Relaxed structures: P41212 Ti5Si4(100) on P63/mmc InGaO3(10-10)

1 cell of Ti5Si4(100) on 2 of InGaO3(10-10), with [010] along [1-210]; the film is strained by −0.5% and −1.0% in the plane and +0.5% along its normal. The learned potential PET-MAD placed the film on the substrate, for up to three pairs of terminations. DFT then relaxed up to 6 Å on each side of the interface, with the rest of the substrate held and the rest of the film rigid, and the same atoms of each slab alone.

The strained slab of P41212 Ti5Si4(100) alone (32 Si and 40 Ti atoms), relaxed in r2SCAN+rVV10:
72
Lattice="6.643 0 0 0 12.0271 0 0 0 25.92" pbc="T T F"
Si 0.743 1.745 6.548
Ti 1.989 11.59 6.9
Ti 4.281 4.963 6.97
Ti 5.231 0.53 7.207
Si 4.839 7.413 7.2
Ti 0.598 6.432 7.339
Si 1.731 8.995 7.714
Ti 2.892 2.382 7.806
Ti 4.123 9.857 8
Si 6.641 10.626 8.131
Ti 6.462 3.575 8.168
Si 2.25 4.847 8.345
Si 3.29 0.089 8.913
Si 5.348 5.916 8.979
Ti 0.814 0.877 9.12
Ti 6.31 8.307 9.169
Si 4.899 1.871 9.347
Ti 3.01 7.269 9.252
Si 1.731 3.1 9.973
Ti 1.98 10.274 10.212
Ti 5.351 11.441 10.194
Ti 4.05 4.258 10.347
Ti 0.727 5.421 10.294
Si 4.347 9.139 10.542
Si 1.06 7.844 11.182
Ti 2.99 1.243 11.304
Ti 6.373 2.346 11.26
Ti 5.207 6.901 11.434
Si 2.72 6.146 11.623
Si 0.635 11.96 11.642
Si 3.973 10.832 12.231
Si 6.047 4.656 12.28
Ti 1.888 3.887 12.466
Ti 3.048 8.444 12.616
Ti 6.333 9.511 12.579
Si 4.396 2.958 12.664
Si 1.024 1.648 13.314
Ti 5.316 0.491 13.638
Ti 4.012 5.349 13.593
Ti 0.733 6.505 13.601
Ti 2.035 11.361 13.645
Si 5.025 7.663 13.92
Si 1.645 8.947 14.539
Ti 2.992 2.448 14.612
Ti 6.369 3.513 14.645
Ti 4.159 9.897 14.723
Si 6.632 10.663 14.931
Si 2.066 4.844 15.021
Si 3.356 0.125 15.561
Si 5.445 5.974 15.596
Ti 0.854 0.882 15.788
Ti 3.054 7.264 15.917
Si 4.999 1.835 16.018
Ti 6.334 8.364 15.988
Si 1.637 3.138 16.666
Ti 1.966 10.282 16.807
Ti 4.021 4.295 16.893
Ti 5.382 11.457 16.947
Ti 0.709 5.446 17.095
Si 4.293 9.149 17.192
Ti 3.046 1.335 17.794
Ti 6.34 2.259 18.037
Si 1.156 7.904 17.96
Ti 5.25 6.973 18.16
Si 0.839 11.991 18.339
Si 2.867 6.122 18.394
Si 3.72 10.895 18.824
Ti 6.142 9.655 18.872
Si 5.887 4.58 19.003
Ti 1.853 3.864 19.105
Si 4.217 2.973 19.303
Ti 3.19 8.495 19.305

The interface (28 Ga, 28 In, 84 O, 32 Si and 40 Ti atoms), relaxed in r2SCAN+rVV10:
212
Lattice="6.643 0 0 0 12.0271 0 0 0 48" pbc="T T F"
O 1.665 1.183 7.121
O 4.986 1.183 7.121
O 1.665 4.82 7.114
O 4.987 4.82 7.114
Ga 1.663 3.003 7.464
Ga 4.985 3.003 7.464
In 0.003 0.187 8.16
In 3.324 0.187 8.16
In 0.003 5.812 8.158
In 3.325 5.812 8.158
O -0.001 9.025 8.252
O 3.321 9.025 8.252
O 0.002 3.008 8.351
O 3.324 3.008 8.351
O 1.663 6.902 8.983
O 4.984 6.902 8.983
Ga 1.66 9.018 9.006
Ga 4.982 9.018 9.006
O 1.664 11.135 8.991
O 4.985 11.135 8.991
O 0.002 1.067 10.162
O 3.323 1.067 10.162
Ga 0 3.006 10.24
Ga 3.322 3.006 10.24
O 0.001 4.945 10.161
O 3.323 4.945 10.161
In 1.662 6.059 11.031
In 4.983 6.059 11.031
O 1.66 9.018 10.976
O 4.981 9.018 10.976
In 1.662 11.98 11.032
In 4.983 11.98 11.032
O 1.661 3.007 11.095
O 4.983 3.007 11.095
O 0.001 7.069 11.992
O 3.322 7.069 11.992
Ga 0 9.019 11.959
Ga 3.321 9.019 11.959
O 0.001 10.968 11.994
O 3.322 10.968 11.994
O 1.661 1.052 12.96
O 4.982 1.052 12.96
Ga 1.661 3.007 12.96
Ga 4.982 3.007 12.96
O 1.661 4.962 12.96
O 4.982 4.962 12.96
In 0 0 13.919
In 3.322 0 13.919
O 0 3.007 13.919
O 3.322 3.007 13.919
In 0 6.014 13.919
In 3.322 6.014 13.919
O 0 9.02 13.919
O 3.322 9.02 13.919
O 1.661 7.065 14.877
O 4.982 7.065 14.877
Ga 1.661 9.02 14.877
Ga 4.982 9.02 14.877
O 1.661 10.976 14.877
O 4.982 10.976 14.877
O 0 1.052 15.836
O 3.322 1.052 15.836
Ga 0 3.007 15.836
Ga 3.322 3.007 15.836
O 0 4.962 15.836
O 3.322 4.962 15.836
In 1.661 0 16.795
In 4.982 0 16.795
O 1.661 3.007 16.795
O 4.982 3.007 16.795
In 1.661 6.014 16.795
In 4.982 6.014 16.795
O 1.661 9.02 16.795
O 4.982 9.02 16.795
O 0 7.065 17.754
O 3.322 7.065 17.754
Ga 0 9.02 17.754
Ga 3.322 9.02 17.754
O 0 10.976 17.754
O 3.322 10.976 17.754
O 1.661 1.052 18.713
O 4.982 1.052 18.713
Ga 1.661 3.007 18.713
Ga 4.982 3.007 18.713
O 1.661 4.962 18.713
O 4.982 4.962 18.713
In 0 0 19.672
In 3.322 0 19.672
O 0 3.007 19.672
O 3.322 3.007 19.672
In 0 6.014 19.672
In 3.322 6.014 19.672
O 0 9.02 19.672
O 3.322 9.02 19.672
O 1.661 7.065 20.63
O 4.982 7.065 20.63
Ga 1.661 9.02 20.63
Ga 4.982 9.02 20.63
O 1.661 10.976 20.63
O 4.982 10.976 20.63
O 3.336 1.038 21.596
O 6.632 1.036 21.578
Ga 0.005 2.989 21.57
Ga 3.324 3.007 21.582
O 0.01 4.962 21.591
O 3.327 4.953 21.595
In 1.669 0.042 22.545
O 1.656 2.887 22.532
O 4.996 2.941 22.533
In 5.013 6.02 22.527
In 1.65 6.072 22.518
O 1.623 8.977 22.549
O 4.922 9.024 22.539
In 4.976 12.012 22.544
O 0.036 10.97 23.428
O 3.346 7.048 23.498
Ga 3.266 9.041 23.502
Ga 6.556 9.032 23.5
O 0.004 7.101 23.65
O 3.306 11.008 23.601
O 1.648 4.898 24.278
Ga 5.046 2.945 24.428
Ga 1.628 2.966 24.444
O 5.048 4.895 24.376
O 5.072 0.976 24.508
O 1.569 1.007 24.558
O 3.352 2.873 25.31
In 3.385 5.867 25.26
O 3.09 8.944 25.385
O 6.242 9.42 25.413
In 6.606 11.838 25.424
O 6.638 3.038 25.523
In 0.059 5.888 25.513
In 3.28 0.096 25.552
Ga 1.405 9.178 26.239
O 4.981 6.94 26.348
Ga 4.702 8.833 26.525
O 1.565 10.942 26.635
O 0.991 7.524 26.781
Ti 3.441 2.925 27.261
Si 2.14 5.06 27.287
Ti 0.051 3.654 27.383
O 6.056 11.822 27.523
Ti 4.406 6.008 28.047
Si 3.238 0.516 28.28
Ti 5.63 1.334 28.45
Ti 1.378 7.104 28.593
Si 1.501 2.005 28.709
Ti 1.008 11.362 28.659
Si 3.789 8.424 28.778
Si 4.788 3.66 29.236
Si 6.64 9.251 29.317
Ti 2.312 4.332 29.608
Si 6.402 5.378 29.631
Ti 4.551 10.826 29.698
Si 3.255 6.586 30.36
Ti 3.601 1.821 30.649
Ti 0.141 3.002 30.629
Ti 2.163 8.899 30.64
Ti 5.514 7.717 30.797
Si 6.002 0.611 30.884
Si 2.47 11.364 31.346
Ti 1.199 5.792 31.615
Ti 4.474 4.683 31.708
Ti 0.046 10.376 31.751
Si 4.159 9.65 32.003
Si 2.09 3.376 32.062
Si 5.464 2.271 32.609
Si 0.885 8.12 32.645
Ti 3.369 7.368 32.846
Ti 4.509 11.943 32.91
Ti 1.177 0.956 32.959
Si 5.869 6.427 33.024
Si 2.498 5.118 33.675
Ti 3.509 2.803 34.006
Ti 0.147 3.96 33.999
Ti 5.485 8.818 33.954
Ti 2.207 9.974 33.962
Si 6.499 11.133 34.281
Si 3.131 0.411 34.933
Ti 4.474 5.898 34.977
Ti 1.192 6.972 35.015
Ti 5.636 1.342 35.13
Si 1.461 2.113 35.316
Si 3.547 8.29 35.369
Si 4.835 3.591 35.95
Si 0.253 9.426 35.934
Ti 2.338 4.351 36.171
Ti 4.53 10.742 36.258
Ti 1.14 11.833 36.332
Si 6.481 5.298 36.396
Si 3.133 6.595 37.051
Ti 3.44 1.721 37.202
Ti 5.519 7.763 37.333
Ti 0.224 2.902 37.372
Ti 2.155 8.907 37.386
Si 5.768 0.596 37.61
Ti 4.564 4.808 38.195
Si 2.593 11.368 38.261
Ti 1.181 5.693 38.415
Ti 0.054 10.365 38.44
Si 4.221 9.604 38.644
Si 2.341 3.433 38.738
Si 5.182 2.309 39.22
Ti 0.968 0.978 39.386
Si 0.843 8.034 39.419
Ti 3.357 7.34 39.539
Si 5.727 6.493 39.798
Ti 4.635 11.895 39.774
Ti 2.24 9.939 40.342
Ti 5.454 9.018 40.657
Si 0.11 11.177 40.972

The strained slab of P41212 Ti5Si4(100) alone (32 Si and 40 Ti atoms), relaxed in r2SCAN+rVV10:
72
Lattice="6.643 0 0 0 12.0271 0 0 0 28" pbc="T T F"
Si 2.199 5.146 6.932
Ti 3.507 2.998 7.314
Ti 0.076 3.897 7.622
Si 3.269 0.465 8.196
Ti 4.312 5.837 8.164
Ti 5.626 1.3 8.41
Si 1.504 2.006 8.551
Ti 1.413 6.97 8.582
Si 3.799 8.267 8.742
Si 6.638 9.448 9.232
Si 4.768 3.552 9.319
Ti 2.298 4.338 9.519
Ti 1.158 11.687 9.521
Si 6.38 5.353 9.695
Ti 4.411 10.803 9.759
Si 3.24 6.582 10.372
Ti 3.463 1.731 10.644
Ti 0.184 2.891 10.585
Ti 2.122 8.877 10.603
Ti 5.549 7.721 10.761
Si 5.854 0.58 10.905
Ti 1.209 5.803 11.632
Si 2.501 11.301 11.565
Ti 4.461 4.695 11.709
Ti 0.01 10.353 11.805
Si 2.097 3.392 12.038
Si 4.148 9.589 12.021
Si 5.442 2.267 12.601
Si 0.879 8.109 12.656
Ti 1.141 0.947 12.949
Ti 3.357 7.336 12.866
Si 5.86 6.406 13.043
Ti 4.512 11.906 12.967
Si 2.488 5.097 13.694
Ti 3.5 2.783 14.025
Ti 0.138 3.94 14.018
Ti 5.476 8.798 13.973
Ti 2.198 9.953 13.981
Si 6.489 11.112 14.3
Si 3.121 0.391 14.952
Ti 4.465 5.878 14.996
Ti 1.183 6.951 15.034
Ti 5.627 1.322 15.149
Si 1.451 2.093 15.335
Si 3.538 8.27 15.388
Si 4.826 3.571 15.968
Si 0.244 9.406 15.952
Ti 2.329 4.33 16.189
Ti 4.521 10.721 16.277
Si 6.472 5.278 16.415
Ti 1.131 11.812 16.35
Si 3.124 6.574 17.07
Ti 3.431 1.701 17.221
Ti 0.215 2.881 17.391
Ti 5.51 7.743 17.352
Ti 2.146 8.886 17.405
Si 5.759 0.576 17.629
Ti 4.555 4.788 18.213
Si 2.584 11.348 18.28
Ti 1.171 5.672 18.434
Ti 0.045 10.345 18.459
Si 4.212 9.584 18.663
Si 2.332 3.412 18.757
Si 5.173 2.288 19.239
Ti 0.959 0.957 19.405
Si 0.834 8.014 19.438
Ti 3.348 7.319 19.558
Si 5.718 6.473 19.817
Ti 4.625 11.875 19.793
Ti 2.231 9.919 20.361
Ti 5.444 8.998 20.676
Si 0.101 11.157 20.991

The interface (28 Ga, 28 In, 84 O, 32 Si and 40 Ti atoms), relaxed in r2SCAN+rVV10:
212
Lattice="6.643 0 0 0 12.0271 0 0 0 48" pbc="T T F"
O 1.665 1.183 7.19
O 4.986 1.183 7.19
O 1.665 4.82 7.182
O 4.987 4.82 7.182
Ga 1.663 3.003 7.533
Ga 4.985 3.003 7.533
In 0.003 0.187 8.228
In 3.324 0.187 8.228
In 0.003 5.812 8.226
In 3.325 5.812 8.226
O -0.001 9.025 8.32
O 3.321 9.025 8.32
O 0.002 3.008 8.419
O 3.324 3.008 8.419
O 1.663 6.902 9.052
O 4.984 6.902 9.052
Ga 1.66 9.018 9.074
Ga 4.982 9.018 9.074
O 1.664 11.135 9.059
O 4.985 11.135 9.059
O 0.002 1.067 10.23
O 3.323 1.067 10.23
O 0.001 4.945 10.229
O 3.323 4.945 10.229
Ga 0 3.006 10.308
Ga 3.322 3.006 10.308
O 1.66 9.018 11.045
O 4.981 9.018 11.045
In 1.662 6.059 11.099
In 4.983 6.059 11.099
In 1.662 11.98 11.1
In 4.983 11.98 11.1
O 1.661 3.007 11.164
O 4.983 3.007 11.164
Ga 0 9.019 12.027
Ga 3.321 9.019 12.027
O 0.001 7.069 12.06
O 3.322 7.069 12.06
O 0.001 10.968 12.062
O 3.322 10.968 12.062
O 1.661 1.052 13.028
O 4.982 1.052 13.028
Ga 1.661 3.007 13.028
Ga 4.982 3.007 13.028
O 1.661 4.962 13.028
O 4.982 4.962 13.028
In 0 0 13.987
In 3.322 0 13.987
O 0 3.007 13.987
O 3.322 3.007 13.987
In 0 6.014 13.987
In 3.322 6.014 13.987
O 0 9.02 13.987
O 3.322 9.02 13.987
O 1.661 7.065 14.946
O 4.982 7.065 14.946
Ga 1.661 9.02 14.946
Ga 4.982 9.02 14.946
O 1.661 10.976 14.946
O 4.982 10.976 14.946
O 0 1.052 15.904
O 3.322 1.052 15.904
Ga 0 3.007 15.904
Ga 3.322 3.007 15.904
O 0 4.962 15.904
O 3.322 4.962 15.904
In 1.661 0 16.863
In 4.982 0 16.863
O 1.661 3.007 16.863
O 4.982 3.007 16.863
In 1.661 6.014 16.863
In 4.982 6.014 16.863
O 1.661 9.02 16.863
O 4.982 9.02 16.863
O 0 7.065 17.822
O 3.322 7.065 17.822
Ga 0 9.02 17.822
Ga 3.322 9.02 17.822
O 0 10.976 17.822
O 3.322 10.976 17.822
O 1.661 1.052 18.781
O 4.982 1.052 18.781
Ga 1.661 3.007 18.781
Ga 4.982 3.007 18.781
O 1.661 4.962 18.781
O 4.982 4.962 18.781
In 0 0 19.74
In 3.322 0 19.74
O 0 3.007 19.74
O 3.322 3.007 19.74
In 0 6.014 19.74
In 3.322 6.014 19.74
O 0 9.02 19.74
O 3.322 9.02 19.74
O 1.661 7.065 20.699
O 4.982 7.065 20.699
Ga 1.661 9.02 20.699
Ga 4.982 9.02 20.699
O 1.661 10.976 20.699
O 4.982 10.976 20.699
O 6.631 1.046 21.636
Ga 3.325 3.029 21.65
O 3.336 4.989 21.647
O 3.319 1.046 21.654
Ga 6.637 3.015 21.65
O 6.638 4.995 21.685
In 4.964 0.002 22.587
O 1.661 3.028 22.555
O 4.979 2.996 22.586
In 1.69 6.045 22.609
In 4.97 6.062 22.623
O 1.688 8.995 22.622
O 4.983 8.98 22.629
In 1.658 12.016 22.573
O 6.627 10.895 23.444
O 3.323 7.088 23.626
Ga 0.028 8.959 23.581
Ga 3.335 9.052 23.614
O 0.02 7.028 23.685
O 3.303 11.024 23.683
O 1.464 1.045 24.41
O 5.129 1.036 24.503
Ga 1.644 2.994 24.482
Ga 4.984 3.013 24.516
O 1.84 4.963 24.485
O 4.841 4.97 24.499
O 3.305 2.681 25.312
O 0.006 3.321 25.339
In 6.6 11.819 25.328
In 3.275 0.481 25.449
In 0.052 5.571 25.404
O 3.381 8.863 25.538
O 0.093 9.269 25.548
In 3.335 6.044 25.565
O 4.841 11.085 26.348
O 5.29 6.897 26.452
O 1.496 7.003 26.532
Ga 5.077 8.85 26.45
O 1.592 11.65 26.603
Ga 1.762 9.023 26.682
Si 3.051 4.944 28.11
Ti 4.359 10.881 28.114
Ti 5.293 6.131 28.215
Si 1.417 6.765 28.258
Ti 1.298 11.768 28.423
Si 3.689 1.179 28.693
Si 4.586 8.452 29.038
Si 6.497 2.127 29.109
Ti 0.883 4.474 29.335
Ti 2.138 9.137 29.358
Si 6.279 10.127 29.553
Ti 4.325 3.537 29.692
Ti 0.037 7.633 30.304
Si 3.068 11.395 30.26
Ti 3.315 6.552 30.449
Ti 1.949 1.634 30.521
Ti 5.403 0.45 30.698
Si 5.692 5.383 30.776
Si 2.319 4.068 31.387
Ti 4.331 9.507 31.523
Ti 1.051 10.589 31.508
Ti 6.475 3.104 31.669
Si 3.968 2.351 31.913
Si 1.922 8.167 31.869
Si 5.273 7.088 32.404
Si 0.71 0.859 32.542
Ti 3.194 0.093 32.747
Ti 4.344 4.683 32.818
Ti 0.971 5.739 32.786
Si 5.724 11.155 32.953
Si 2.322 9.881 33.549
Ti 5.31 1.554 33.828
Ti 2.032 2.71 33.836
Ti 3.334 7.566 33.88
Ti 6.615 8.723 33.873
Si 6.323 3.869 34.155
Si 2.955 5.175 34.807
Ti 4.299 10.662 34.851
Ti 1.016 11.735 34.889
Ti 5.461 6.105 35.004
Si 3.375 1.023 35.24
Si 1.298 6.873 35.19
Si 0.073 2.152 35.818
Si 4.628 8.363 35.832
Ti 2.15 9.123 36.025
Ti 4.355 3.467 36.142
Ti 0.972 4.563 36.2
Si 6.293 10.059 36.263
Si 2.995 11.358 36.925
Ti 3.291 6.484 37.093
Ti 6.622 7.646 37.163
Ti 5.371 0.465 37.255
Ti 1.991 1.634 37.259
Si 5.613 5.329 37.488
Si 2.44 4.081 38.103
Ti 4.343 9.513 38.185
Ti 6.53 3.1 38.321
Ti 1.036 10.529 38.262
Si 4.057 2.319 38.545
Si 2.004 8.139 38.472
Si 5.098 7.075 39.126
Si 0.696 0.816 39.299
Ti 0.891 5.778 39.262
Ti 3.22 0.064 39.451
Ti 4.426 4.625 39.645
Si 5.62 11.216 39.755
Ti 0.147 8.627 40.138
Ti 2.075 2.752 40.233
Si 2.539 9.661 40.239
Ti 3.046 7.195 40.501
Ti 5.328 1.77 40.558
Si 6.567 3.969 40.854

The strained slab of P41212 Ti5Si4(100) alone (32 Si and 40 Ti atoms), relaxed in r2SCAN+rVV10:
72
Lattice="6.643 0 0 0 12.0271 0 0 0 25.92" pbc="T T F"
Si 3.137 5.173 6.618
Ti 4.193 10.732 6.59
Ti 5.497 6.138 6.793
Si 1.482 6.765 6.885
Si 3.629 1.088 7.079
Ti 1.194 11.889 7.054
Si 4.534 8.36 7.493
Si 6.496 2.164 7.563
Ti 0.985 4.438 7.827
Ti 2.143 9.171 7.754
Si 6.213 10.117 7.934
Ti 4.306 3.536 8.099
Si 3.074 11.363 8.707
Ti 0.027 7.656 8.811
Ti 1.972 1.621 8.975
Ti 3.343 6.52 9.014
Ti 5.386 0.458 9.11
Si 5.714 5.363 9.226
Si 2.352 4.055 9.875
Ti 1.032 10.588 9.907
Ti 4.33 9.487 9.984
Ti 6.497 3.098 10.122
Si 1.92 8.191 10.325
Si 3.994 2.345 10.351
Si 5.295 7.064 10.892
Si 0.722 0.851 10.993
Ti 3.21 0.087 11.184
Ti 0.991 5.737 11.25
Ti 4.363 4.671 11.277
Si 5.727 11.156 11.386
Si 2.332 9.881 11.999
Ti 5.319 1.554 12.278
Ti 2.041 2.71 12.286
Ti 3.343 7.566 12.33
Ti 6.624 8.724 12.323
Si 6.332 3.869 12.605
Si 2.965 5.175 13.257
Ti 4.309 10.662 13.301
Ti 1.026 11.735 13.339
Ti 5.47 6.106 13.454
Si 1.307 6.873 13.64
Si 3.384 1.023 13.69
Si 0.082 2.152 14.268
Si 4.637 8.363 14.282
Ti 2.16 9.123 14.475
Ti 4.364 3.467 14.592
Ti 0.981 4.563 14.65
Si 6.303 10.059 14.713
Si 3.004 11.358 15.375
Ti 3.301 6.484 15.543
Ti 6.631 7.646 15.613
Ti 5.38 0.465 15.705
Ti 2.001 1.635 15.708
Si 5.622 5.329 15.938
Si 2.449 4.081 16.553
Ti 4.352 9.513 16.635
Ti 1.046 10.529 16.712
Ti 6.539 3.1 16.771
Si 2.013 8.139 16.922
Si 4.066 2.319 16.995
Si 5.107 7.075 17.576
Si 0.706 0.816 17.749
Ti 0.9 5.778 17.712
Ti 3.229 0.064 17.901
Ti 4.435 4.625 18.094
Si 5.629 11.216 18.205
Ti 0.156 8.627 18.587
Ti 2.085 2.752 18.683
Si 2.549 9.661 18.689
Ti 5.337 1.77 19.008
Ti 3.055 7.195 18.951
Si 6.577 3.969 19.304
